Relaxed structures: amorphous SiO2/HfO2 with an oxide layer of 75% Sc and 25% Ce

Each slab has the added oxide between SiO2 below and HfO2 above. Learned potentials melted, quenched and relaxed it. DFT then relaxed only its middle, for up to 12 steps.

A slab (Ce2Hf24O109Sc6Si24), relaxed in r2SCAN:
165
Lattice="10.5 0 0 0 10.5 0 0 0 29" pbc="T T F"
O 2.17 0.05 5.296
O 4.675 0.869 5.321
O 9.89 1.242 5.255
O 7.197 1.579 5.498
O 4.207 8.718 5.657
O 5.341 3.475 5.776
Si 0.76 0.581 5.948
Si 3.661 10.243 5.926
Si 5.706 1.906 6.041
O 4.379 6.017 6.035
O 2.787 3.875 6.137
Si 8.631 1.666 6.248
Si 4.265 4.461 6.49
Si 4.683 7.5 6.648
O 0.191 9.733 6.655
O 8.65 3.185 6.837
O 0.354 4.46 6.806
O 1.183 1.843 6.873
O 6.298 7.531 6.909
Si 1.56 3.396 7.085
O 8.454 5.859 7.212
Si 9.352 4.511 7.441
O 8.646 0.603 7.491
O 3.704 10.429 7.551
O 5.608 1.663 7.658
Si 7.62 7.162 7.796
O 8.622 8.437 7.793
Si 9.533 9.768 7.798
O 3.813 7.754 8.004
O 4.452 4.374 8.114
Si 4.726 0.668 8.581
O 2.054 3.38 8.63
O 9.582 4.357 9.037
O 6.932 6.603 9.131
Si 3.564 3.448 9.214
O 10.234 9.809 9.28
O 4.026 1.898 9.458
Si 3.292 7.886 9.508
O 5.572 10.204 9.53
O 2.247 9.096 9.587
O 2.48 6.551 9.911
Si 0.925 9.622 10.395
Si 9.693 5.005 10.499
O 9.152 6.562 10.456
Si 7.57 6.991 10.538
O 3.355 4.243 10.632
O 4.509 8.127 10.591
O 7.239 8.544 10.746
Si 5.728 9.213 10.818
O 1.39 0.575 10.967
O 0.716 4.89 11.048
Si 2.301 5.419 11.042
O 8.794 4.311 11.718
O 6.865 6.099 11.675
O 0.656 8.622 11.657
O 5.718 9.886 12.246
O 3.402 1.786 12.34
Si 1.943 1.048 12.421
O 2.361 6.042 12.531
Si 7.834 5.283 12.681
O 0.867 2.085 13.039
Sc 2.018 8.047 13.1
O 8.766 10.416 13.111
O 4.376 4.09 13.327
O 8.924 6.245 13.373
O 2.155 10.195 13.371
O 5.836 1.814 13.524
Si 4.364 2.436 13.461
O 6.811 4.618 13.743
Sc 9.238 8.508 13.696
Hf 6.777 0.02 13.825
Ce 0.255 4.862 13.823
O 5.111 6.815 13.836
Si 5.289 5.228 14.04
O 0.548 7.27 14.148
Sc 10.03 1.227 14.324
O 9.56 3.326 14.493
O 7.54 8.817 14.718
O 3.61 2.247 14.932
O 5.092 9.653 15.11
O 2.79 8.069 15.245
O 8.139 1.033 15.386
O 10.031 9.154 15.421
Hf 4.859 7.793 15.623
Ce 2.776 0.107 15.704
O 1.01 1.099 15.676
O 4.922 5.203 15.656
Sc 7.88 3.196 15.823
O 0.988 5.34 15.83
O 8.17 5.213 15.943
Hf 0.862 7.725 16.187
O 6.032 2.584 16.273
Hf 4.319 3.485 16.414
Sc 8.288 9.827 16.461
O 6.739 7.404 16.796
Si 8.028 6.367 16.973
O 1.471 9.34 17.233
O 9.432 7.221 17.271
O 2.531 3.838 17.425
Si 1.234 4.844 17.401
O 4.036 0.485 17.47
O 4.296 7.467 17.701
O 8.057 3.039 17.775
O 0.057 3.925 17.945
O 1.501 6.431 17.944
O 9.551 10.306 18.017
O 6.928 10.475 18.015
Sc 6.329 1.957 18.291
O 4.811 3.447 18.357
O 7.702 5.936 18.556
Hf 6.052 7.306 18.849
Hf 0.897 10.235 18.969
O 2.299 1.246 19.335
Hf 9.247 3.229 19.354
Hf 3.131 6.834 19.438
Hf 3.952 10.36 19.356
Hf 3.221 3.147 19.489
Hf 9.291 7.011 19.466
Hf 8.279 10.422 19.549
O 7.721 8.347 19.559
O 2.442 8.926 19.574
O 5.007 5.892 19.745
O 7.64 1.789 19.849
O 2.505 4.982 19.81
O 10.23 1.506 19.88
O 5.067 8.721 19.944
O 10.301 8.735 19.941
O 4.866 1.587 19.963
O 9.909 5.185 20.013
O 3.737 3.427 21.576
O 8.988 3.421 21.572
O 3.73 6.936 21.58
O 8.982 6.931 21.573
O 3.728 10.434 21.577
O 8.979 10.431 21.571
O 1.016 3.428 21.765
O 6.265 3.429 21.765
O 1.008 6.93 21.772
O 6.257 6.931 21.774
O 1.006 10.432 21.771
O 6.256 10.43 21.773
Hf 5.144 1.681 22.06
Hf 10.394 1.68 22.057
Hf 5.148 5.178 22.061
Hf 10.399 5.176 22.056
Hf 5.141 8.682 22.066
Hf 10.393 8.681 22.058
Hf 2.481 3.428 23.159
Hf 7.733 3.426 23.156
Hf 2.479 6.931 23.162
Hf 7.732 6.928 23.158
Hf 2.477 10.432 23.162
Hf 7.729 10.429 23.158
O 3.772 1.681 23.534
O 9.022 1.675 23.531
O 3.776 5.179 23.53
O 9.027 5.175 23.524
O 3.771 8.686 23.538
O 9.023 8.681 23.528
O 1.33 1.684 23.586
O 6.582 1.682 23.586
O 1.335 5.178 23.585
O 6.588 5.177 23.585
O 1.33 8.681 23.585
O 6.583 8.68 23.588

A slab (Ce2Hf24O109Sc6Si24), relaxed in r2SCAN:
165
Lattice="10.5 0 0 0 10.5 0 0 0 29" pbc="T T F"
O 2.688 8.373 5.3
O 5.634 8.903 5.34
O 8.114 7.74 5.397
O 8.917 5.226 5.633
O 0.233 7.231 5.622
O 9.83 2.774 5.845
O 7.098 3.295 6.049
O 2.514 5.866 5.97
Si 4.132 8.754 6.002
O 1.936 1.716 6.121
Si 9.237 6.753 6.06
Si 1.753 7.309 6.148
Si 7.04 8.724 6.144
O 4.581 2.198 6.31
Si 8.638 3.799 6.346
O 4.945 4.82 6.291
O 7.721 10.191 6.363
O 3.812 10.216 6.61
O 10.269 0.332 6.716
Si 0.407 1.832 6.672
Si 5.612 3.394 6.714
Si 3.354 1.25 6.822
Si 3.883 5.871 6.865
O 4.424 7.41 6.89
Si 8.854 0.055 7.476
O 9.16 6.843 7.683
O 6.888 8.104 7.666
O 1.863 7.658 7.767
O 8.757 3.938 7.973
O 0.353 2.418 8.21
O 8.46 1.379 8.326
O 5.71 3.415 8.318
O 3.043 1.366 8.39
O 3.432 5.638 8.42
Si 8.254 7.881 8.538
O 9.001 9.326 8.52
Si 9.342 2.672 8.804
Si 2.546 6.866 9.045
Si 5.25 3.4 9.889
Si 3.45 1.095 9.957
O 1.654 5.882 9.986
O 3.409 7.804 9.981
O 8.018 7.45 10.062
O 4.843 1.879 10.234
O 9.091 3.011 10.364
O 3.914 4.201 10.374
O 3.814 10.149 10.565
O 2.084 1.541 10.68
O 6.577 3.898 10.693
Si 2.562 4.912 10.955
Si 8.075 3.868 11.306
Si 3.455 8.757 11.281
Si 8.812 7.029 11.406
O 10.349 7.533 11.384
O 8.654 5.406 11.525
O 1.461 3.874 11.556
Si 1.558 2.306 12
O 2.019 8.86 12.047
O 3.039 5.838 12.186
O 4.575 8.249 12.325
O 0.093 1.674 12.363
Si 0.602 8.331 12.604
O 8.195 7.506 12.822
O 8.034 3.502 12.877
O 10.117 9.597 12.948
O 2.618 2.14 13.171
Si 10.016 0.655 13.458
O 8.404 0.702 13.726
O 5.517 1.881 13.71
Sc 7.899 5.492 13.802
Si 5.091 7.746 13.791
O 6.086 6.415 13.874
O 0.703 7.427 13.942
Ce 2.125 5.507 14.073
Sc 7.92 9.146 14.08
O 0.677 3.946 14.307
O 6.003 8.937 14.394
Hf 7.212 2.3 14.503
Sc 3.855 2.252 14.598
O 3.91 7.095 14.733
O 0.325 0.774 14.828
O 3.807 4.264 15
O 6.787 4.305 15.036
O 9.19 5.767 15.37
O 8.886 2.663 15.843
O 8.787 8.756 15.778
Ce 5.26 5.531 15.889
O 2.528 1.512 16.032
Hf 10.247 4.138 15.996
Sc 10.456 7.492 16.029
Si 1.274 0.442 16.068
O 1.306 5.761 16.124
O 1.554 9.361 16.202
O 6.529 1.596 16.269
O 0.688 0.914 17.527
O 6.475 7.025 17.479
Hf 7.729 2.238 17.655
O 1.088 3.754 17.667
O 6.428 4.143 17.725
O 3.76 7.105 17.725
Sc 7.88 8.933 17.743
O 3.659 3.89 17.829
O 9.131 7.224 17.83
O 8.557 0.364 17.917
O 9.022 4.083 17.892
O 1.194 7.379 17.877
O 3.489 0.326 18.072
Hf 2.294 5.593 18.095
Sc 2.481 8.959 18.073
Hf 2.425 2.132 18.161
Hf 7.721 5.649 18.337
O 6.13 9.231 18.849
O 6.153 1.964 19.079
Hf 5.072 7.357 19.248
Hf 10.115 0.413 19.302
Hf 5.074 3.862 19.325
Hf 4.976 0.317 19.382
Hf 10.35 3.794 19.439
Hf 10.378 7.479 19.429
O 0.937 9.326 19.373
O 0.967 5.559 19.58
O 1.018 2.095 19.656
O 6.239 5.675 19.718
O 3.73 2.196 19.828
O 8.94 2.197 19.759
O 3.692 5.591 19.778
O 3.764 8.956 19.822
O 8.936 9.054 19.753
O 8.977 5.663 19.912
O 4.863 0.361 21.48
O 10.112 0.363 21.479
O 4.858 3.871 21.477
O 10.109 3.863 21.48
O 4.864 7.363 21.477
O 10.113 7.366 21.477
O 2.336 0.365 21.675
O 7.586 0.363 21.671
O 2.333 3.864 21.675
O 7.583 3.864 21.674
O 2.339 7.366 21.669
O 7.588 7.365 21.677
Hf 3.449 2.115 21.964
Hf 8.7 2.115 21.963
Hf 3.451 5.615 21.961
Hf 8.7 5.614 21.963
Hf 3.455 9.115 21.963
Hf 8.704 9.114 21.964
Hf 0.867 0.362 23.063
Hf 6.12 0.363 23.061
Hf 0.863 3.863 23.063
Hf 6.112 3.864 23.061
Hf 0.87 7.364 23.059
Hf 6.117 7.364 23.063
O 4.823 2.12 23.432
O 10.072 2.115 23.436
O 4.82 5.617 23.438
O 10.073 5.617 23.434
O 4.828 9.114 23.437
O 10.079 9.116 23.437
O 2.013 2.113 23.49
O 7.263 2.113 23.486
O 2.013 5.615 23.485
O 7.262 5.613 23.488
O 2.019 9.113 23.486
O 7.269 9.116 23.489

A slab (Ce2Hf24O109Sc6Si24), relaxed in r2SCAN:
165
Lattice="10.5 0 0 0 10.5 0 0 0 29" pbc="T T F"
O 8.064 9.692 5.174
O 6.904 7.275 5.415
O 8.141 2.042 5.615
O 1.685 6.778 5.685
O 9.667 7.594 5.689
O 1.143 9.414 5.679
O 4.306 6.373 5.811
Si 8.178 8.204 5.879
O 1.596 1.596 5.993
O 2.412 4.269 6.053
Si 8.206 0.493 6.169
Si 0.683 7.931 6.213
Si 2.838 5.842 6.339
O 10.346 3.455 6.368
Si 5.647 7.048 6.467
Si 0.858 0.258 6.561
Si 1.409 3.101 6.626
O 9.749 0.4 6.683
Si 8.802 3.103 6.692
O 8.108 4.556 6.867
O 5.395 8.51 7.197
O 6.993 0.261 7.264
O 7.948 8.412 7.5
O 6.148 6.028 7.616
O 0.767 7.976 7.843
O 2.857 6.079 7.933
Si 6.639 9.309 7.932
O 8.52 2.298 8.088
O 1.36 10.481 8.084
O 1.627 2.932 8.213
Si 7.375 5.182 8.184
O 8.279 6.397 8.942
Si 0.899 9.18 8.934
O 6.852 3.969 9.118
O 9.767 9.035 9.364
Si 8.228 3.025 9.536
Si 0.778 3.608 9.48
O 9.664 3.873 9.545
Si 2.876 5.622 9.476
Si 8.427 8.017 9.456
O 6.989 8.979 9.484
O 1.345 5.123 9.711
O 3.757 4.285 9.815
O 1.779 8.928 10.222
O 3.38 6.889 10.359
O 1.116 2.588 10.703
O 4.094 1.728 10.786
O 8.08 2.127 10.846
O 4.185 9.516 10.918
Si 4.045 3.321 11.092
O 8.536 7.671 11.07
Si 3.045 8.342 11.061
Si 4.489 0.416 11.704
O 5.379 3.853 11.772
O 7.849 4.884 11.755
O 6.06 0.547 12.054
Si 1.268 3.249 12.18
O 0.563 4.699 12.217
Sc 9.499 5.86 12.154
O 2.912 3.585 12.276
Si 8.867 8.526 12.447
O 8.848 10.115 12.389
Hf 7.739 1.225 12.63
Si 6.628 4.413 12.642
O 2.774 8.095 12.614
O 10.297 7.815 12.79
O 3.658 0.478 13.107
O 0.688 2.572 13.49
O 7.034 3.047 13.504
O 7.798 7.834 13.46
O 5.941 5.585 13.557
O 9.431 5.517 14.11
Ce 3.768 5.058 14.326
O 1.776 5.915 14.299
Sc 5.945 7.604 14.334
O 5.451 9.455 14.278
Ce 1.47 8.105 14.386
Sc 0.495 4.334 14.544
Si 4.168 10.354 14.553
O 7.924 0.967 14.941
O 4.133 6.968 15.176
Sc 8.759 7.055 15.194
O 9.72 8.81 15.252
O 3.003 9.514 15.313
O 2.513 3.635 15.396
O 4.581 1.125 15.511
Hf 6.818 2.611 15.619
O 5.069 3.747 15.683
O 0.266 0.837 15.839
O 7.944 4.101 15.974
O 6.984 7.532 16.021
Hf 9.079 10.288 16.322
Hf 3.71 2.553 16.548
O 0.053 3.582 16.455
O 1.576 7.62 16.527
O 9.833 6.344 16.792
Si 0.428 2.05 16.851
Sc 3.508 7.922 16.94
O 6.586 2.154 17.534
Hf 9.037 4.688 17.482
O 1.88 2.092 17.599
O 9.61 1.658 17.819
O 4.761 6.568 17.9
Sc 6.489 7.859 17.919
O 4.719 9.289 17.895
O 7.783 9.695 17.889
O 10.204 9.183 17.97
O 7.377 5.728 18.148
Hf 0.489 7.341 18.313
O 4.207 2.766 18.517
O 2.453 7.378 18.919
O 9.806 5.664 19.239
Hf 6.084 2.699 19.328
O 8.261 3.336 19.33
Si 9.487 2.241 19.374
Hf 2.363 2.649 19.648
O 0.351 3.055 19.584
Hf 3.928 6.202 19.643
Hf 8.971 9.407 19.577
O 7.699 7.797 19.701
Hf 4.277 9.899 19.708
O 2.831 0.704 19.878
O 2.875 4.54 19.882
Hf 7.93 5.865 19.989
O 5.598 0.871 20.126
O 5.784 4.613 20.137
O 9.386 0.868 20.212
O 4.941 7.961 20.247
O 10.397 8.082 20.175
O 1.618 2.674 21.798
O 6.874 2.671 21.806
O 1.622 6.17 21.798
O 6.873 6.164 21.803
O 1.618 9.668 21.797
O 6.867 9.674 21.805
O 4.343 2.67 21.991
O 9.594 2.675 22.002
O 4.346 6.17 21.999
O 9.595 6.174 21.995
O 4.342 9.673 22
O 9.588 9.671 21.989
Hf 0.204 0.92 22.278
Hf 5.458 0.923 22.289
Hf 0.209 4.425 22.283
Hf 5.46 4.42 22.286
Hf 0.208 7.924 22.279
Hf 5.456 7.922 22.286
Hf 2.87 2.67 23.382
Hf 8.122 2.671 23.393
Hf 2.87 6.169 23.386
Hf 8.123 6.171 23.387
Hf 2.867 9.67 23.384
Hf 8.121 9.67 23.386
O 1.571 0.92 23.75
O 4.012 0.925 23.81
O 6.824 0.925 23.765
O 9.266 0.916 23.806
O 1.573 4.426 23.76
O 4.015 4.416 23.805
O 6.825 4.42 23.764
O 9.268 4.426 23.811
O 1.575 7.922 23.755
O 4.016 7.92 23.81
O 6.827 7.92 23.756
O 9.269 7.923 23.808

A slab (Ce2Hf24O109Sc6Si24), relaxed in r2SCAN:
165
Lattice="10.5 0 0 0 10.5 0 0 0 29" pbc="T T F"
O 3.106 8.949 5.243
O 0.48 10.253 5.272
O 5.95 8.423 5.394
O 4.925 0.256 5.724
O 8.492 9.428 5.831
Si 4.584 9.181 5.921
O 8.967 1.576 5.973
Si 1.683 9.349 5.966
O 7.892 6.78 6.069
Si 9.61 0.079 6.151
Si 7.364 8.308 6.239
O 0.907 7.991 6.36
O 6.48 2.259 6.487
O 8.209 4.13 6.663
O 10.202 5.732 6.782
Si 5.309 1.259 6.928
Si 8.014 2.541 6.895
Si 8.597 5.654 7.013
O 3.987 2.076 7.296
O 2.145 10.183 7.278
Si 0.682 6.831 7.438
O 4.511 8.769 7.515
O 10.131 0.107 7.708
O 2.105 6.207 7.81
O 7.072 8.589 7.822
O 5.833 0.377 8.191
Si 1.116 0.447 8.271
O 1.533 2.036 8.256
O 8.243 2.182 8.467
Si 3.064 2.583 8.494
Si 5.747 9.278 8.461
O 3.358 4.165 8.562
O 8.265 6.064 8.563
O 0.012 7.313 8.843
Si 2.675 5.5 9.129
O 3.536 1.631 9.698
Si 9.207 6.931 9.674
O 0.801 10.216 9.731
Si 8.673 1.952 9.996
O 1.38 4.935 9.963
O 5.457 8.921 9.995
O 8.562 0.335 10.24
O 3.6 6.286 10.204
O 10.131 2.391 10.437
O 9.068 8.416 10.396
Si 9.861 9.87 10.522
O 9.595 5.922 10.88
O 7.6 2.515 11.136
Si 3.859 1.704 11.265
O 5 2.867 11.348
Si 0.602 5.449 11.287
Si 4.995 9.232 11.52
O 4.357 0.203 11.68
O 1.543 6.727 11.784
Si 3.177 6.653 11.754
O 10.307 10.368 12.021
Sc 0.66 1.976 12.095
O 2.595 2.175 12.069
Si 6.394 3.127 12.066
O 3.987 8.043 12.058
O 0.487 4.303 12.403
O 6.35 9.283 12.411
O 6.6 4.669 12.478
O 3.531 5.474 12.847
Sc 8.169 1.006 13.07
O 7.614 7.045 13.129
O 6.462 2.094 13.341
O 9.601 2.195 13.42
Si 7.238 8.558 13.58
Si 7.218 5.567 13.717
O 8.5 9.558 13.745
Sc 0.161 9.749 13.986
O 1.365 0.908 14.091
Sc 10.239 4.091 14.246
Si 3.364 4.692 14.277
O 8.45 4.766 14.327
O 1.014 8.145 14.399
O 4.539 3.598 14.581
O 2.046 3.74 14.556
O 6.14 5.818 14.901
O 6.339 8.557 14.922
O 7.845 1.337 15.331
O 3.454 5.897 15.411
Ce 5.628 2.107 15.53
Hf 1.936 1.944 15.598
O 0.362 5.552 15.68
O 3.748 1.03 15.804
Sc 1.785 7.218 15.836
Hf 5.157 7.275 15.87
O 10.153 10.478 15.917
O 10.335 2.578 15.979
O 3.552 8.521 15.974
Si 9.259 1.331 16.098
O 2.112 3.34 17.407
Hf 3.613 9.917 17.417
O 1.818 0.723 17.536
O 5.436 3.457 17.455
O 1.512 8.63 17.462
O 5.576 8.68 17.515
O 5.496 0.732 17.618
O 8.531 3.542 17.634
Ce 0.026 4.743 17.552
O 5.322 6.11 17.635
O 8.814 0.975 17.684
O 1.981 6.063 17.734
O 8.573 6.111 17.715
O 8.791 8.891 17.761
Sc 3.568 4.748 17.987
Hf 0.07 9.943 18.011
Hf 7.025 4.785 18.107
Hf 7.104 9.924 18.148
Hf 1.924 2.124 19.137
O 3.547 8.601 19.066
Hf 5.281 2.132 19.206
Hf 1.799 7.405 19.219
Hf 8.841 7.399 19.238
Hf 8.809 2.3 19.271
O 0.127 3.235 19.25
Hf 5.254 7.438 19.26
O 3.633 3.331 19.43
O 3.606 0.796 19.547
O 0.076 8.564 19.522
O 0.1 0.757 19.617
O 6.986 3.347 19.571
O 0.045 6.067 19.609
O 7.024 8.566 19.59
O 7.12 0.789 19.664
O 6.988 6.038 19.706
O 3.63 6.086 19.69
O 1.822 1.936 21.326
O 5.323 1.936 21.33
O 8.823 1.937 21.329
O 1.824 7.188 21.335
O 5.323 7.184 21.332
O 8.827 7.188 21.332
O 1.827 4.66 21.524
O 5.325 4.657 21.526
O 8.826 4.661 21.529
O 1.826 9.909 21.527
O 5.327 9.907 21.524
O 8.825 9.909 21.526
Hf 0.075 0.524 21.81
Hf 3.577 0.522 21.809
Hf 7.077 0.523 21.813
Hf 0.076 5.776 21.817
Hf 3.576 5.774 21.815
Hf 7.076 5.773 21.814
Hf 1.826 3.185 22.912
Hf 5.325 3.185 22.916
Hf 8.826 3.185 22.915
Hf 1.825 8.438 22.92
Hf 5.325 8.436 22.916
Hf 8.825 8.437 22.917
O 0.075 1.89 23.282
O 3.575 1.89 23.28
O 7.076 1.889 23.287
O 0.078 4.331 23.339
O 3.575 4.332 23.34
O 7.074 4.331 23.341
O 0.074 7.142 23.291
O 3.577 7.14 23.288
O 7.076 7.141 23.285
O 0.075 9.584 23.339
O 3.577 9.583 23.34
O 7.074 9.582 23.34

A slab (Ce2Hf24O109Sc6Si24), relaxed in r2SCAN:
165
Lattice="10.5 0 0 0 10.5 0 0 0 29" pbc="T T F"
O 5.563 3.87 5.259
O 8.309 4.967 5.274
O 2.836 3.386 5.494
O 0.028 6.51 5.533
O 0.514 9.245 5.649
O 0.252 3.848 5.757
O 1.137 1.319 5.951
Si 7.028 4.199 5.961
Si 9.777 5.136 5.995
Si 4.324 3.213 6.136
O 6.629 0.207 6.154
O 9.182 0.542 6.173
O 7.637 2.713 6.17
Si 1.472 2.885 6.23
O 4.456 1.588 6.264
O 4.326 9.26 6.313
Si 0.607 7.782 6.363
Si 0.201 0.11 6.484
Si 5.103 0.162 6.706
Si 7.81 1.194 6.669
O 2.194 7.564 6.681
O 6.644 5.121 7.256
Si 3.623 8.075 7.252
O 4.559 6.758 7.465
O 4.365 4.037 7.558
O 9.522 5.233 7.582
O 10.154 7.907 7.686
O 1.792 2.909 7.822
Si 5.218 5.362 8.024
O 0.399 10.289 8.105
O 5.194 0.178 8.313
O 7.838 1.337 8.271
O 3.38 8.829 8.677
Si 10.381 8.952 8.918
Si 9.367 4.823 9.125
O 8.834 3.341 9.301
Si 1.476 3.513 9.316
Si 4.175 10.018 9.417
O 0.435 4.731 9.57
O 5.607 5.314 9.614
Si 8.004 2.04 9.729
O 2.887 3.992 9.941
O 8.312 5.771 9.931
O 3.132 0.699 9.954
O 0.945 2.164 10.046
O 6.47 2.464 10.046
O 0.956 8.379 10.008
O 9.306 9.371 10.061
Ce 4.521 2.857 10.597
Si 6.833 5.949 10.602
O 5.016 9.6 10.676
O 6.526 7.495 10.788
Si 1.811 1.116 10.891
O 8.71 1.435 11.086
Si 0.038 9.115 11.183
O 0.89 10.478 11.5
Si 5.681 8.539 11.733
O 6.67 5.183 12.025
O 2.555 1.958 12.088
O 5.325 3.022 12.441
O 4.463 7.754 12.464
O 10.161 8.365 12.484
Si 9.104 1.937 12.632
O 0.116 2.562 12.718
O 6.599 9.396 12.7
O 8.074 3.183 12.83
Si 6.63 3.841 12.944
Si 1.625 2.62 13.341
O 2.13 4.065 13.734
O 8.981 0.925 13.882
O 2.473 9.313 13.931
Sc 0.55 8.264 14.198
Hf 3.875 7.717 14.351
O 6.272 3.955 14.546
O 1.98 6.9 14.495
O 5.775 1.122 14.561
O 1.826 1.653 14.623
Sc 6.407 9.678 14.613
O 5.966 7.641 14.741
O 9.717 7.016 14.912
Sc 2.251 5.194 15.337
Hf 2.494 0.008 15.448
Si 6.018 2.462 15.371
O 4.158 5.912 15.423
Sc 6.108 6.068 15.835
O 4.207 9.242 15.805
O 0.623 9.783 15.767
Sc 9.089 0.741 15.883
O 7.891 9.685 15.923
Si 9.574 6.051 16.153
O 7.403 2.322 16.254
O 4.758 2.779 16.326
O 0.341 4.984 16.262
O 8.117 5.292 16.265
O 9.709 2.26 17.441
O 9.567 7.147 17.454
O 5.953 7.451 17.511
O 2.555 4.929 17.639
O 2.623 10.272 17.62
O 2.408 2.419 17.749
O 5.976 4.71 17.744
O 2.557 7.641 17.681
Hf 7.859 3.698 17.76
O 5.954 10.111 17.828
O 9.398 10.157 17.843
Ce 0.72 8.816 17.89
Hf 4.302 8.827 17.949
Sc 7.629 8.933 17.867
Hf 4.119 3.632 17.99
Hf 0.775 3.65 18.077
O 9.499 4.61 18.349
O 7.599 2.148 19.096
Hf 2.485 1.033 19.27
Hf 9.47 1.063 19.269
O 4.421 2.121 19.275
Hf 6.022 6.223 19.273
Hf 2.535 6.278 19.287
Hf 6.032 0.848 19.375
Hf 9.39 6.283 19.401
O 7.747 7.437 19.367
O 0.701 7.346 19.523
O 4.311 7.412 19.483
O 0.689 2.169 19.559
O 4.225 4.883 19.72
O 4.186 10.105 19.721
O 0.809 10.178 19.695
O 1 4.832 19.758
O 7.616 4.906 19.778
O 7.746 10.169 19.783
O 2.498 0.788 21.413
O 6.003 0.786 21.413
O 9.501 0.79 21.414
O 2.507 6.038 21.427
O 6.006 6.038 21.427
O 9.508 6.043 21.433
O 2.502 3.512 21.618
O 6.005 3.511 21.615
O 9.504 3.515 21.621
O 2.506 8.759 21.61
O 6.005 8.757 21.611
O 9.505 8.761 21.619
Hf 0.755 4.629 21.914
Hf 4.254 4.627 21.907
Hf 7.754 4.629 21.912
Hf 0.756 9.877 21.895
Hf 4.255 9.875 21.893
Hf 7.754 9.874 21.897
Hf 2.501 2.037 23.001
Hf 6.002 2.037 23
Hf 9.501 2.037 23.003
Hf 2.508 7.292 23.008
Hf 6.005 7.29 23.009
Hf 9.507 7.294 23.015
O 0.75 0.742 23.37
O 4.253 0.744 23.365
O 7.751 0.742 23.369
O 0.752 3.183 23.436
O 4.252 3.184 23.43
O 7.751 3.184 23.434
O 0.762 5.996 23.39
O 4.258 5.995 23.381
O 7.755 5.995 23.387
O 0.759 8.44 23.429
O 4.256 8.44 23.429
O 7.753 8.438 23.43
